Relaxed point defects in ZnTeO4 (P2/c)

Each is one defect in a periodic cell, named by the atoms that it adds and removes. Nearby atoms may have rearranged, and its site needn't be the most stable one. Unless it was free, the lattice is the bulk crystal's, which may come from another functional.

O in place of one Te atom (O65Te15Zn16, charge -1, atomic moments summing to 0.9 μB), loosely relaxed in r2SCAN:
96
Lattice="9.7827 0 -5.0001 0 11.3211 0 -0.759 5.6606 10.0561" pbc="T T T"
Te 7.355 3.745 -3.759
Zn 9.625 6.633 -3.689
O 8.561 4.934 -2.99
O 8.498 10.629 -2.981
O 8.279 2.229 -2.821
O 8.287 7.918 -2.797
O 6.205 3.421 -2.191
O 6.196 9.072 -2.192
O 5.976 0.708 -2.04
O 5.984 6.344 -2.021
Te 2.429 1.912 -1.191
Te 7.141 1.906 -1.241
Zn 4.715 4.702 -1.224
Te 2.44 7.566 -1.243
Te 7.138 7.559 -1.238
Zn 4.769 10.478 -1.224
O 3.488 3.307 -0.45
O 8.295 6.348 -0.455
O 3.62 6.372 -0.46
O 3.576 11.959 -0.45
O 8.307 12.028 -0.446
O 8.085 3.421 -0.29
O 3.401 9.063 -0.299
O 8.089 9.073 -0.294
O 1.189 2.192 0.174
O 6.004 2.232 0.336
O 1.295 7.911 0.319
O 5.993 7.919 0.319
O 1.087 10.599 0.45
O 5.728 4.934 0.513
O 5.79 10.632 0.496
O 1.393 5.156 0.579
Zn 0.006 0.95 1.216
Zn 4.655 6.627 1.216
Te 6.935 3.744 1.276
O 2.241 4.417 1.296
Te 2.252 9.417 1.258
Te 6.953 9.434 1.276
Zn 4.488 12.294 1.311
O 3.132 5.156 1.984
O 8.094 4.957 2.059
O 3.418 10.599 2.061
O 8.124 10.619 2.072
O 3.204 7.911 2.199
O 7.888 7.891 2.203
O 7.909 13.564 2.233
O 3.313 13.523 2.318
O 1.103 9.064 2.817
O 5.802 9.061 2.837
O 5.814 3.414 2.858
O 1.005 3.32 2.986
O 5.556 6.343 2.975
O 0.876 6.373 2.985
O 0.927 11.968 2.962
O 5.657 11.99 3.001
Zn -0.261 10.481 3.74
Te 2.12 13.227 3.678
Zn -0.227 4.708 3.757
Zn 4.384 4.695 3.774
Te 6.744 7.549 3.766
Te 2.062 7.566 3.763
Zn 4.373 10.499 3.809
Te 6.79 13.201 3.808
O 3.22 6.329 4.519
O 7.887 6.34 4.575
O 3.182 11.991 4.629
O 7.98 12.001 4.605
O 3.008 9.054 4.718
O 7.727 9.077 4.719
O 3.054 14.742 4.74
O 7.732 14.717 4.739
O 0.903 7.892 5.31
O 5.623 7.904 5.337
O 0.961 13.528 5.364
O 5.642 13.546 5.368
O 0.712 4.941 5.506
O 5.412 4.955 5.494
O 0.705 10.589 5.492
O 5.44 10.616 5.513
Zn -0.45 6.523 6.259
Zn 4.179 6.513 6.289
Te 1.861 9.384 6.301
Zn -0.424 12.186 6.274
Zn 4.194 12.176 6.316
Te 1.885 15.036 6.262
Te 6.576 15.088 6.295
O 3.035 10.59 7.075
O 3.036 16.245 7.08
O 2.782 7.855 7.185
O 2.834 13.546 7.262
O 0.706 9.084 7.836
O 0.738 14.712 7.852
O 0.545 6.354 7.967
O 0.523 11.987 8.057
Zn -0.638 10.367 8.794
Zn -0.634 16.142 8.764

O in place of one Te atom (O65Te15Zn16, charge -3, atomic moments summing to 0.9 μB), loosely relaxed in r2SCAN:
96
Lattice="9.7827 0 -5.0001 0 11.3211 0 -0.759 5.6606 10.0561" pbc="T T T"
Zn 9.655 6.577 -3.699
O 8.531 4.931 -2.99
O 8.476 10.627 -2.979
O 8.253 2.211 -2.84
O 8.286 7.909 -2.806
O 6.206 3.416 -2.194
O 6.194 9.069 -2.187
O 5.968 0.709 -2.033
O 5.991 6.343 -2.037
Te 7.143 1.903 -1.241
Zn 4.689 4.66 -1.231
Te 2.447 7.567 -1.228
Te 7.144 7.55 -1.241
Zn 4.756 10.491 -1.207
Te 2.439 1.954 -1.131
O 3.593 3.257 -0.509
O 3.652 6.38 -0.485
O 8.296 6.343 -0.445
O 3.548 11.922 -0.42
O 8.316 12.029 -0.449
O 8.085 3.415 -0.287
O 3.414 9.063 -0.282
O 8.097 9.07 -0.296
O 1.165 2.231 0.167
O 1.3 7.919 0.324
O 6 7.907 0.321
O 6.033 2.212 0.356
O 5.764 4.931 0.504
O 1.375 5.211 0.529
O 1.078 10.601 0.465
O 5.814 10.626 0.494
Zn 0.056 1.035 1.213
Zn 4.636 6.574 1.218
Te 6.952 3.742 1.284
O 2.248 4.438 1.263
Te 2.254 9.426 1.259
Te 6.966 9.425 1.279
Zn 4.449 12.357 1.308
O 3.142 5.206 1.989
O 8.111 4.953 2.065
O 3.431 10.6 2.054
O 8.14 10.6 2.094
O 3.202 7.919 2.195
O 7.89 7.879 2.209
O 7.924 13.561 2.243
O 3.337 13.55 2.355
O 1.094 9.063 2.802
O 5.805 9.057 2.833
O 0.953 11.922 2.941
O 5.824 14.735 2.857
O 0.913 3.258 3.033
O 5.549 6.336 2.972
O 0.854 6.378 3.003
O 5.669 11.99 2.994
Zn 4.308 4.666 3.723
Zn -0.253 10.488 3.725
Te 2.064 13.272 3.652
Zn -0.185 4.662 3.751
Te 6.732 7.538 3.766
Te 2.056 7.567 3.75
Zn 4.34 10.553 3.815
Te 6.796 13.2 3.809
O 3.214 6.336 4.511
O 7.858 6.329 4.582
O 3.152 12.03 4.619
O 7.977 11.998 4.604
O 2.997 9.065 4.684
O 7.708 9.074 4.717
O 7.727 14.718 4.741
O 3.034 14.755 4.759
O 0.887 7.903 5.277
O 5.603 7.902 5.33
O 5.636 13.539 5.363
O 0.718 4.943 5.53
O 5.389 4.939 5.477
O 0.703 10.571 5.487
O 5.422 10.614 5.508
O 0.972 13.503 5.464
Zn -0.41 6.526 6.263
Zn 4.15 6.51 6.291
Te 1.87 9.367 6.295
Te 6.58 9.403 6.29
Zn -0.405 12.168 6.281
Zn 4.156 12.189 6.311
Te 1.875 15.028 6.281
Te 6.563 15.087 6.292
O 3.031 10.602 7.044
O 2.77 7.841 7.113
O 3.044 16.232 7.087
O 2.855 13.563 7.298
O 0.713 9.097 7.82
O 0.751 14.727 7.894
O 0.589 6.372 7.959
O 0.53 11.996 8.066
Zn -0.571 10.332 8.848
Zn -0.595 16.212 8.763

O in place of one Te atom (O65Te15Zn16, charge +1, atomic moments summing to 2.6 μB), loosely relaxed in r2SCAN:
96
Lattice="9.7827 0 -5.0001 0 11.3211 0 -0.759 5.6606 10.0561" pbc="T T T"
Te 7.367 3.753 -3.761
Te 7.339 9.431 -3.752
Zn 9.61 6.661 -3.697
O 8.576 4.949 -3
O 8.512 10.628 -2.968
O 8.307 2.247 -2.816
O 8.289 7.92 -2.796
O 6.221 3.425 -2.195
O 6.204 9.069 -2.183
O 5.997 0.707 -2.046
O 5.988 6.333 -2.011
Zn 4.804 10.443 -1.256
Te 2.473 1.898 -1.196
Te 7.15 1.907 -1.239
Zn 4.751 4.707 -1.228
Te 2.447 7.556 -1.233
Te 7.148 7.552 -1.237
Zn 9.483 10.449 -1.225
O 3.618 11.94 -0.47
O 3.529 3.275 -0.39
O 3.613 6.345 -0.441
O 8.311 6.343 -0.448
O 8.312 12.031 -0.434
O 8.08 3.424 -0.278
O 3.407 9.051 -0.296
O 8.104 9.065 -0.294
O 1.276 2.148 0.247
O 6.005 2.235 0.336
O 1.294 7.907 0.323
O 6.009 7.919 0.317
O 5.719 4.941 0.522
O 1.094 10.602 0.46
O 5.797 10.618 0.479
O 1.396 5.146 0.577
Zn -0.05 0.893 1.209
Zn 4.688 6.656 1.214
Te 6.929 3.749 1.285
O 2.25 4.433 1.265
Te 2.258 9.412 1.262
Te 6.963 9.426 1.27
Zn 4.575 12.196 1.266
O 3.11 5.145 1.944
O 8.092 4.958 2.07
O 3.412 10.604 2.073
O 8.118 10.63 2.063
O 3.213 7.906 2.202
O 7.905 7.899 2.204
O 7.891 13.566 2.244
O 3.27 13.445 2.305
O 1.107 9.062 2.825
O 5.819 9.065 2.835
O 5.785 3.415 2.862
O 0.935 3.261 2.959
O 0.899 6.348 2.97
O 5.576 6.346 2.976
O 0.871 12.017 2.989
O 5.606 12.014 3.002
Zn -0.275 4.734 3.77
Zn 4.446 4.741 3.806
Te 2.067 7.564 3.765
Te 6.761 7.552 3.769
Zn 4.403 10.429 3.798
Zn 9.108 10.377 3.769
Te 2.053 13.227 3.774
Te 6.769 13.213 3.812
O 3.234 6.322 4.512
O 7.915 6.346 4.569
O 3.223 12.022 4.594
O 7.956 12.003 4.598
O 3.02 9.051 4.724
O 7.752 9.075 4.719
O 7.722 14.726 4.743
O 2.98 14.773 4.674
O 0.913 7.886 5.32
O 5.645 7.909 5.339
O 0.969 13.503 5.42
O 5.624 13.562 5.376
O 0.706 4.933 5.502
O 5.417 4.972 5.52
O 0.724 10.603 5.493
O 5.448 10.621 5.503
Zn -0.458 6.522 6.278
Zn 4.204 6.544 6.29
Te 1.87 9.386 6.3
Zn -0.456 12.185 6.299
Zn 4.226 12.172 6.323
Te 1.876 15.052 6.299
O 3.047 10.601 7.074
O 3.042 16.261 7.068
O 2.798 7.859 7.194
O 2.845 13.555 7.266
O 0.74 9.084 7.871
O 0.732 14.711 7.867
O 0.549 6.354 7.99
O 0.522 11.977 8.071
Zn -0.644 16.107 8.779

Zn in place of one O atom (O63Te16Zn17, charge +2), loosely relaxed in r2SCAN:
96
Lattice="9.7827 0 -5.0001 0 11.3211 0 -0.759 5.6606 10.0561" pbc="T T T"
Zn 9.563 0.895 -3.853
Zn 9.648 6.529 -3.784
O 8.48 4.975 -2.982
O 8.505 10.648 -2.976
O 8.349 2.231 -2.829
O 8.284 7.926 -2.808
O 6.219 3.39 -2.222
O 6.199 9.086 -2.185
O 5.946 6.341 -2.067
O 6.028 0.684 -2.02
Te 7.174 1.92 -1.262
Zn 4.771 4.768 -1.267
Te 7.104 7.529 -1.266
Te 2.394 1.863 -1.171
Zn 9.478 4.827 -1.229
Zn 9.173 10.315 -1.176
Zn 4.79 10.451 -1.228
O 8.257 6.34 -0.455
O 3.581 6.362 -0.478
O 8.434 12.073 -0.514
O 3.578 11.997 -0.392
O 3.347 3.414 -0.325
O 8.112 3.424 -0.324
O 8.078 9.005 -0.277
O 3.402 9.085 -0.271
O 6.037 2.25 0.3
O 1.274 7.924 0.302
O 5.968 7.908 0.297
O 1.259 2.231 0.388
O 1.08 5.004 0.401
O 5.774 4.955 0.441
O 5.773 10.627 0.501
O 1.077 10.672 0.536
Te 6.964 3.791 1.237
Zn 4.594 6.548 1.235
Te 2.23 9.392 1.231
Te 2.242 3.845 1.251
Zn 9.271 6.532 1.291
Te 6.934 9.402 1.255
Zn 9.297 12.285 1.279
Zn 4.594 12.358 1.255
O 8.11 4.985 2.049
O 3.387 5.065 2.037
O 8.148 10.6 1.985
O 3.231 2.399 2.187
O 3.162 7.929 2.223
O 7.868 7.899 2.202
O 3.289 10.648 2.19
O 7.93 13.619 2.199
O 5.836 3.459 2.822
O 1.082 3.585 2.785
O 5.788 9.065 2.809
O 1.102 9.173 2.886
O 5.669 12.103 2.894
O 0.848 6.422 2.967
O 5.558 6.372 2.971
Zn 4.807 10.545 3.695
Te 1.99 13.344 3.749
Zn 4.397 4.78 3.755
Te 2.049 7.528 3.799
Te 6.735 7.543 3.763
Zn 9.08 10.47 3.758
Te 6.796 13.298 3.763
Zn 2.168 10.698 3.892
O 7.878 6.317 4.519
O 7.902 12.037 4.54
O 3.339 12.129 4.549
O 3.219 6.357 4.593
O 7.707 9.065 4.69
O 2.968 14.777 4.711
O 7.747 14.765 4.743
O 2.999 9.049 4.775
O 5.638 13.589 5.324
O 0.89 7.88 5.371
O 5.634 7.895 5.353
O 0.793 10.586 5.372
O 0.884 13.659 5.435
O 0.72 5.029 5.502
O 5.418 4.968 5.495
O 5.418 10.612 5.521
Zn 4.245 6.517 6.315
Te 6.599 9.409 6.281
Zn 4.216 12.211 6.296
Te 1.851 15.129 6.313
Te 6.565 15.081 6.291
Te 1.836 9.321 6.385
O 2.981 10.59 7.079
O 3.043 16.302 7.107
O 2.824 13.597 7.245
O 2.789 7.862 7.305
O 0.657 9.04 7.88
O 0.738 14.776 7.914
O 0.498 6.342 8.045
O 0.517 12.026 7.968
Te 1.676 13.221 8.777
Zn -0.663 16.089 8.788

Zn in place of one O atom (O63Te16Zn17, charge +4), loosely relaxed in r2SCAN:
96
Lattice="9.7827 0 -5.0001 0 11.3211 0 -0.759 5.6606 10.0561" pbc="T T T"
Zn 9.527 0.876 -3.863
Zn 9.621 6.548 -3.77
O 8.488 4.961 -2.989
O 8.515 10.631 -2.97
O 8.345 2.234 -2.852
O 8.266 7.909 -2.812
O 6.224 3.397 -2.232
O 6.191 9.079 -2.178
O 5.94 6.326 -2.057
O 6.054 0.685 -2.009
Te 7.196 1.929 -1.269
Zn 4.79 4.748 -1.279
Te 7.098 7.516 -1.266
Te 2.42 1.837 -1.204
Zn 9.415 4.835 -1.208
Zn 9.148 10.309 -1.171
Zn 4.84 10.447 -1.208
O 3.556 6.326 -0.478
O 8.49 12.099 -0.534
O 8.249 6.334 -0.442
O 3.582 11.991 -0.369
O 3.377 3.39 -0.321
O 8.123 3.426 -0.315
O 8.083 8.986 -0.28
O 3.375 9.071 -0.288
O 6.05 2.244 0.291
O 1.247 7.908 0.285
O 5.965 7.901 0.29
O 1.275 2.23 0.377
O 1.036 4.996 0.407
O 5.758 4.942 0.451
O 5.787 10.614 0.51
O 1.066 10.67 0.538
Te 2.224 3.832 1.17
Te 6.954 3.781 1.246
Zn 4.585 6.545 1.214
Te 2.208 9.373 1.221
Te 6.946 9.375 1.246
Zn 4.685 12.281 1.22
Zn 9.253 6.549 1.299
Zn 9.25 12.244 1.285
O 8.116 4.965 2.046
O 8.13 10.596 1.982
O 3.352 4.984 2.063
O 3.198 2.313 2.228
O 3.149 7.904 2.201
O 7.89 7.9 2.202
O 3.26 10.635 2.21
O 7.899 13.59 2.204
O 1.063 3.437 2.823
O 5.808 3.442 2.824
O 5.788 9.026 2.778
O 5.596 6.376 2.92
O 1.08 9.134 2.868
O 0.857 6.368 2.974
O 5.578 12.095 2.954
Zn 4.533 4.899 3.742
Zn 4.801 10.435 3.662
Zn 9.048 10.462 3.745
Te 2.044 7.513 3.791
Te 6.748 7.55 3.752
Zn 2.111 10.686 3.849
Te 6.767 13.276 3.772
Zn 9.073 16.081 3.804
Te 2.27 13.703 3.885
O 7.88 6.318 4.504
O 7.877 12.021 4.544
O 3.15 12.19 4.533
O 3.258 6.391 4.586
O 2.993 9.084 4.746
O 7.696 9.075 4.677
O 7.713 14.745 4.749
O 3.15 14.997 4.859
O 5.624 7.912 5.328
O 5.589 13.58 5.329
O 0.985 13.702 5.305
O 0.905 7.879 5.372
O 0.789 10.598 5.352
O 0.742 5.041 5.502
O 5.452 5.007 5.524
O 5.394 10.629 5.49
Zn 4.271 6.557 6.328
Te 6.585 9.418 6.264
Zn 4.242 12.179 6.297
Te 6.556 15.077 6.302
Te 1.846 9.333 6.371
Te 1.847 15.23 6.441
O 2.992 10.616 7.056
O 2.805 13.638 7.24
O 3.036 16.393 7.198
O 2.819 7.882 7.295
O 0.682 9.043 7.881
O 0.513 12.015 7.936
O 0.68 14.754 7.905
O 0.509 6.318 8.035
Te 1.659 13.195 8.782

Zn in place of one O atom (O63Te16Zn17, charge -2), loosely relaxed in r2SCAN:
96
Lattice="9.7827 0 -5.0001 0 11.3211 0 -0.759 5.6606 10.0561" pbc="T T T"
Zn 9.655 6.54 -3.726
Zn 9.626 11.862 -3.491
O 8.471 4.973 -2.907
O 8.285 2.258 -2.784
O 8.238 7.862 -2.835
O 8.441 10.502 -2.849
O 6.157 9.042 -2.219
O 6.207 3.456 -2.105
O 6.038 0.709 -2.045
O 5.957 6.339 -2.04
Te 2.459 1.703 -1.256
Zn 4.886 10.407 -1.264
Te 7.153 1.931 -1.223
Zn 4.75 4.714 -1.243
Te 7.12 7.525 -1.241
Zn 9.483 10.339 -1.138
O 8.296 6.331 -0.463
O 3.589 6.362 -0.521
O 3.772 11.906 -0.515
O 8.316 12.035 -0.46
O 3.486 3.476 -0.288
O 3.448 9.048 -0.292
O 8.075 9.056 -0.342
O 8.131 3.412 -0.242
Zn 0.291 2.493 0.036
O 1.313 7.945 0.303
O 5.98 7.892 0.288
O 6.023 2.239 0.352
O 5.827 4.968 0.444
O 1.123 5.235 0.37
O 1.212 10.612 0.499
O 5.84 10.605 0.471
Te 2.187 3.824 1.129
Zn 4.511 6.473 1.177
Te 6.951 3.776 1.28
Zn 9.286 6.557 1.251
Te 2.32 9.377 1.286
Te 6.976 9.399 1.286
Zn 4.582 12.2 1.276
O 3.305 4.958 2.049
O 8.104 10.67 2.033
O 8.061 4.998 2.131
O 7.92 7.908 2.103
O 3.461 10.583 2.09
O 3.198 7.877 2.231
O 3.168 13.482 2.197
O 7.918 13.61 2.233
O 5.781 3.415 2.83
O 1.111 9.069 2.82
O 5.788 9.065 2.796
O 5.381 6.219 2.858
O 1.094 3.406 2.994
O 0.882 6.381 3.005
O 5.623 12.024 2.981
O 0.914 11.967 3.066
Te 6.598 7.378 3.708
Zn -0.262 4.727 3.766
Zn 4.308 4.767 3.782
Te 2.035 7.575 3.806
Zn 4.442 10.45 3.815
Te 2.078 13.249 3.756
Te 6.745 13.262 3.765
O 3.196 6.381 4.61
O 3.224 12.037 4.577
O 7.91 12.097 4.577
O 8.446 6.488 4.741
O 2.968 9.086 4.743
O 3.08 14.735 4.749
O 7.707 14.778 4.742
O 7.752 9.238 4.83
O 0.873 7.935 5.332
O 5.582 13.591 5.324
O 0.984 13.558 5.392
O 0.738 4.942 5.46
O 5.503 5.027 5.469
O 5.488 8.049 5.496
O 0.733 10.663 5.476
O 5.433 10.711 5.519
Zn -0.459 12.247 6.222
Zn 4.234 6.621 6.322
Te 1.816 9.432 6.336
Te 6.533 9.452 6.325
Zn 4.17 12.192 6.308
Te 6.534 15.038 6.285
Te 1.908 15.101 6.273
O 3.128 16.262 7.043
O 3.036 10.611 7.07
O 2.79 7.897 7.243
O 2.852 13.597 7.253
O 0.687 6.138 7.76
O 0.646 9.161 7.784
O 0.533 12.108 7.937
O 0.774 14.77 7.864
Zn -0.638 10.637 8.719
Te 1.688 13.261 8.794
Zn -0.551 16.156 8.789

Zn in place of one O atom (O63Te16Zn17, charge +3, atomic moments summing to 0.8 μB), loosely relaxed in r2SCAN:
96
Lattice="9.7827 0 -5.0001 0 11.3211 0 -0.759 5.6606 10.0561" pbc="T T T"
Zn 9.546 0.886 -3.865
Zn 9.638 6.541 -3.78
O 8.481 4.971 -2.985
O 8.506 10.64 -2.972
O 8.349 2.233 -2.842
O 8.275 7.917 -2.809
O 6.222 3.392 -2.231
O 6.196 9.078 -2.178
O 5.943 6.33 -2.055
O 6.042 0.682 -2.015
Te 7.184 1.924 -1.268
Zn 4.775 4.753 -1.268
Te 7.103 7.52 -1.263
Te 2.406 1.852 -1.187
Zn 9.453 4.831 -1.221
Zn 9.16 10.31 -1.172
Zn 4.814 10.448 -1.22
O 3.57 6.349 -0.476
O 8.47 12.09 -0.531
O 8.258 6.335 -0.45
O 3.581 11.994 -0.386
O 3.358 3.403 -0.322
O 8.115 3.426 -0.322
O 8.082 8.994 -0.277
O 3.389 9.084 -0.279
O 6.045 2.246 0.295
O 1.262 7.924 0.293
O 5.968 7.902 0.295
O 1.271 2.229 0.389
O 5.767 4.948 0.445
O 1.057 4.998 0.405
O 5.779 10.618 0.508
O 1.07 10.675 0.539
Te 2.235 3.842 1.217
Te 6.959 3.787 1.242
Zn 4.59 6.543 1.226
Te 2.221 9.387 1.227
Zn 4.638 12.321 1.234
Zn 9.266 6.539 1.295
Te 6.94 9.387 1.251
Zn 9.278 12.276 1.281
O 3.371 5.037 2.045
O 8.111 4.976 2.048
O 8.139 10.598 1.982
O 3.225 2.38 2.208
O 3.157 7.922 2.213
O 7.877 7.896 2.204
O 3.275 10.65 2.201
O 7.916 13.605 2.2
O 5.822 3.448 2.822
O 1.062 3.526 2.8
O 5.785 9.041 2.792
O 1.094 9.162 2.879
O 5.623 12.097 2.924
O 0.854 6.402 2.966
O 5.573 6.368 2.952
Zn 4.451 4.831 3.749
Zn 4.81 10.484 3.676
Te 2.049 7.524 3.795
Te 6.737 7.542 3.757
Zn 9.066 10.469 3.751
Te 6.781 13.288 3.766
Te 2.104 13.494 3.822
Zn 9.097 16.084 3.795
Zn 2.146 10.702 3.871
O 7.875 6.313 4.512
O 7.892 12.032 4.54
O 3.236 6.374 4.59
O 3.279 12.15 4.567
O 7.701 9.069 4.681
O 7.727 14.756 4.747
O 2.997 9.072 4.758
O 3.03 14.864 4.764
O 5.628 7.904 5.342
O 5.616 13.58 5.329
O 0.897 7.884 5.369
O 0.795 10.598 5.359
O 0.908 13.676 5.398
O 0.728 5.035 5.501
O 5.425 4.978 5.51
O 5.411 10.625 5.503
Zn 4.255 6.535 6.321
Te 6.594 9.414 6.269
Zn 4.244 12.193 6.304
Te 6.558 15.077 6.298
Te 1.843 9.33 6.376
Te 1.853 15.172 6.36
O 2.99 10.601 7.07
O 3.042 16.339 7.141
O 2.817 13.615 7.242
O 2.803 7.872 7.299
O 0.669 9.043 7.878
O 0.717 14.767 7.908
O 0.5 6.334 8.043
O 0.516 12.021 7.954
Te 1.671 13.209 8.778

Zn in place of one O atom (O63Te16Zn17, charge -1, atomic moments summing to 0.9 μB), loosely relaxed in r2SCAN:
96
Lattice="9.7827 0 -5.0001 0 11.3211 0 -0.759 5.6606 10.0561" pbc="T T T"
Te 7.301 3.789 -3.725
Zn 9.67 6.554 -3.734
Zn 9.577 11.869 -3.513
O 8.486 4.965 -2.926
O 8.43 10.5 -2.85
O 8.281 2.255 -2.801
O 8.241 7.856 -2.824
O 6.159 9.034 -2.196
O 6.032 0.707 -2.054
O 6.191 3.433 -2.142
O 5.958 6.326 -2.03
Zn 4.867 10.415 -1.261
Te 7.148 1.917 -1.223
Zn 4.736 4.72 -1.23
Te 7.119 7.52 -1.233
Zn 9.484 10.346 -1.144
O 8.298 6.33 -0.454
O 3.592 6.374 -0.491
O 3.759 11.916 -0.51
O 8.313 12.029 -0.458
O 8.112 3.417 -0.265
O 3.48 3.466 -0.287
O 8.085 9.045 -0.313
O 3.429 9.072 -0.292
Zn 0.333 2.491 0.044
O 6.014 2.247 0.343
O 5.991 7.889 0.321
O 1.304 7.96 0.296
O 1.111 5.206 0.388
O 5.814 4.975 0.464
O 1.151 10.641 0.482
O 5.826 10.607 0.482
Te 2.215 3.833 1.168
Zn 4.541 6.495 1.216
Zn 9.303 6.542 1.249
Te 6.948 3.776 1.281
Te 2.29 9.402 1.273
Te 6.974 9.41 1.279
Zn 4.583 12.209 1.271
O 8.111 10.655 2.039
O 3.348 4.982 2.063
O 8.064 4.994 2.118
O 3.435 10.605 2.069
O 3.203 7.897 2.217
O 7.906 7.901 2.173
O 3.184 13.504 2.215
O 7.912 13.601 2.224
O 5.785 3.414 2.836
O 1.11 9.077 2.813
O 5.8 9.071 2.831
O 5.484 6.267 2.936
O 1.113 3.43 2.993
O 0.89 6.384 2.996
O 0.901 11.991 3.033
O 5.616 12.016 2.98
Te 6.65 7.482 3.74
Zn -0.253 4.74 3.767
Zn 4.328 4.761 3.799
Te 2.05 7.579 3.794
Zn 4.396 10.47 3.805
Te 2.073 13.249 3.758
Te 6.746 13.248 3.762
O 3.213 6.38 4.59
O 3.211 12.029 4.581
O 7.911 12.079 4.574
O 8.289 6.529 4.674
O 2.99 9.082 4.737
O 7.697 14.766 4.747
O 7.748 9.179 4.791
O 3.082 14.724 4.758
O 0.883 7.93 5.32
O 5.586 13.569 5.331
O 5.561 7.977 5.425
O 0.977 13.559 5.385
O 0.744 4.942 5.461
O 5.494 5.009 5.48
O 0.739 10.665 5.464
O 5.425 10.666 5.508
Zn -0.446 12.248 6.221
Zn 4.215 6.586 6.316
Te 1.826 9.431 6.315
Zn 4.17 12.179 6.311
Te 6.526 15.024 6.295
Te 1.908 15.093 6.277
O 3.037 10.607 7.072
O 3.116 16.262 7.051
O 2.792 7.891 7.232
O 2.859 13.591 7.255
O 0.655 6.144 7.785
O 0.654 9.153 7.768
O 0.545 12.105 7.938
O 0.768 14.761 7.859
Zn -0.605 10.647 8.714
Te 1.703 7.373 8.791
Te 1.7 13.264 8.793
Zn -0.567 16.123 8.761

Zn in place of one Te atom (O64Te15Zn17, charge -4), loosely relaxed in r2SCAN:
96
Lattice="9.7827 0 -5.0001 0 11.3211 0 -0.759 5.6606 10.0561" pbc="T T T"
Te 7.32 3.752 -3.739
O 8.491 10.617 -2.968
O 8.435 4.957 -2.906
O 8.265 2.224 -2.809
O 8.278 7.891 -2.814
O 6.176 3.396 -2.176
O 6.194 9.076 -2.175
O 5.991 0.686 -2.026
O 5.978 6.355 -2.033
Te 7.145 1.897 -1.238
Te 2.442 1.961 -1.159
Zn 4.685 4.686 -1.207
Te 2.446 7.547 -1.234
Te 7.147 7.546 -1.236
Zn 4.766 10.456 -1.211
O 3.645 6.378 -0.482
O 3.597 11.97 -0.46
O 3.478 3.344 -0.422
O 8.32 6.357 -0.441
O 8.3 12.007 -0.447
O 8.118 3.393 -0.297
O 3.413 9.062 -0.286
O 8.104 9.075 -0.297
O 1.253 2.201 0.245
O 6.027 2.225 0.333
O 1.301 7.924 0.312
O 6.017 7.888 0.342
O 5.868 4.959 0.428
O 1.034 5.082 0.363
O 1.1 10.605 0.47
O 5.806 10.614 0.493
Zn 0.042 0.983 1.232
Zn -0.034 6.402 1.215
Te 6.973 3.752 1.268
Zn 2.251 3.916 1.262
Zn 4.555 6.405 1.314
Te 2.258 9.408 1.262
Te 6.963 9.413 1.282
Zn 4.472 12.303 1.296
O 8.132 4.958 2.068
O 3.499 5.061 2.146
O 3.42 10.6 2.056
O 8.13 10.617 2.075
O 3.207 7.919 2.213
O 7.929 7.915 2.23
O 7.929 13.57 2.203
O 3.257 13.512 2.28
O 5.834 3.415 2.829
O 1.102 9.064 2.814
O 1.034 3.348 2.948
O 5.83 9.097 2.853
O 0.871 6.374 3.011
O 5.646 6.381 3.022
O 0.911 11.972 2.989
O 5.611 12.012 2.965
Zn -0.175 4.683 3.739
Zn -0.256 10.457 3.738
Te 2.071 13.284 3.684
Zn 4.337 4.764 3.784
Te 2.065 7.551 3.762
Te 6.783 7.574 3.812
Zn 4.374 10.523 3.799
Te 6.751 13.233 3.77
O 3.202 6.392 4.628
O 7.924 6.357 4.62
O 3.17 12.036 4.605
O 7.895 12.045 4.562
O 3 9.086 4.696
O 7.71 14.76 4.732
O 7.699 9.075 4.758
O 3.044 14.739 4.787
O 0.898 7.912 5.3
O 5.605 7.912 5.375
O 0.956 13.533 5.404
O 5.607 13.575 5.355
O 0.718 4.943 5.529
O 5.408 4.957 5.506
O 0.711 10.586 5.484
O 5.407 10.621 5.515
Zn -0.438 12.2 6.247
Zn -0.426 6.541 6.277
Zn 4.192 6.537 6.332
Te 1.871 9.38 6.292
Zn 4.18 12.207 6.306
Te 1.885 15.041 6.294
Te 6.574 15.075 6.299
O 3.037 10.604 7.054
O 3.045 16.249 7.098
O 2.796 7.87 7.177
O 2.853 13.572 7.282
O 0.71 9.075 7.795
O 0.755 14.746 7.888
O 0.58 6.374 7.981
O 0.548 12.052 7.952
Zn -0.587 10.422 8.798
Zn -0.625 16.179 8.788
